Relaxed structures: NaCaLuF6

In NaCaLuF6, every Na atom was replaced by Li or Rb. Each began in the structure of NaCaLuF6, and the atoms and the lattice relaxed within its symmetry.

NaCaLuF6 (P3), relaxed in PBEsol (VASP):
{"group": "P3", "cell": {"a": 5.936, "c": 3.488}, "sites": [["Ca", "1b", "1/3", "2/3", 0.2335], ["F", "3d", 0.0679, 0.683, 0.7292], ["F", "3d", 0.4012, 0.0959, 0.2254], ["Lu", "1c", "2/3", "1/3", 0.7226], ["Na", "1a", 0, 0, 0.0051]]}

NaCaLuF6 (P3), relaxed in WC (SIESTA):
{"group": "P3", "cell": {"a": 5.942, "c": 3.495}, "sites": [["Ca", "1b", "1/3", "2/3", 0.2334], ["F", "3d", 0.0683, 0.6826, 0.7296], ["F", "3d", 0.4015, 0.0965, 0.2255], ["Lu", "1c", "2/3", "1/3", 0.7237], ["Na", "1a", 0, 0, 0.0025]]}

LiCaLuF6 (P3), relaxed in r2SCAN (VASP):
{"group": "P3", "cell": {"a": 5.714, "c": 3.552}, "sites": [["Ca", "1b", "1/3", "2/3", 0.2427], ["F", "3d", 0.0714, 0.7043, 0.7404], ["F", "3d", 0.3885, 0.095, 0.2265], ["Li", "1a", 0, 0, 0.9563], ["Lu", "1c", "2/3", "1/3", 0.7249]]}

LiCaLuF6 (P3), relaxed in TM (VASP):
{"group": "P3", "cell": {"a": 5.696, "c": 3.569}, "sites": [["Ca", "1b", "1/3", "2/3", 0.2406], ["F", "3d", 0.0735, 0.7052, 0.7361], ["F", "3d", 0.3853, 0.096, 0.222], ["Li", "1a", 0, 0, 0.9889], ["Lu", "1c", "2/3", "1/3", 0.7209]]}

LiCaLuF6 (P3), relaxed in WC (SIESTA):
{"group": "P3", "cell": {"a": 5.716, "c": 3.542}, "sites": [["Ca", "1b", "1/3", "2/3", 0.2383], ["F", "3d", 0.0714, 0.7006, 0.7365], ["F", "3d", 0.3882, 0.095, 0.2231], ["Li", "1a", 0, 0, 0.9843], ["Lu", "1c", "2/3", "1/3", 0.7233]]}

RbCaLuF6 (P-6), relaxed in r2SCAN (VASP):
{"group": "P-6", "cell": {"a": 6.391, "c": 3.45}, "sites": [["Ca", "1c", "1/3", "2/3", 0], ["F", "3j", 0.403, 0.128, 0], ["F", "3k", 0.0664, 0.6219, 0.5], ["Lu", "1f", "2/3", "1/3", 0.5], ["Rb", "1b", 0, 0, 0.5]]}

RbCaLuF6 (P-6), relaxed in TM (VASP):
{"group": "P-6", "cell": {"a": 6.364, "c": 3.457}, "sites": [["Ca", "1c", "1/3", "2/3", 0], ["F", "3j", 0.4008, 0.1247, 0], ["F", "3k", 0.0666, 0.6232, 0.5], ["Lu", "1f", "2/3", "1/3", 0.5], ["Rb", "1b", 0, 0, 0.5]]}

RbCaLuF6 (P-6), relaxed in WC (SIESTA):
{"group": "P-6", "cell": {"a": 6.353, "c": 3.448}, "sites": [["Ca", "1c", "1/3", "2/3", 0], ["F", "3j", 0.4019, 0.1274, 0], ["F", "3k", 0.067, 0.6224, 0.5], ["Lu", "1f", "2/3", "1/3", 0.5], ["Rb", "1b", 0, 0, 0.5]]}
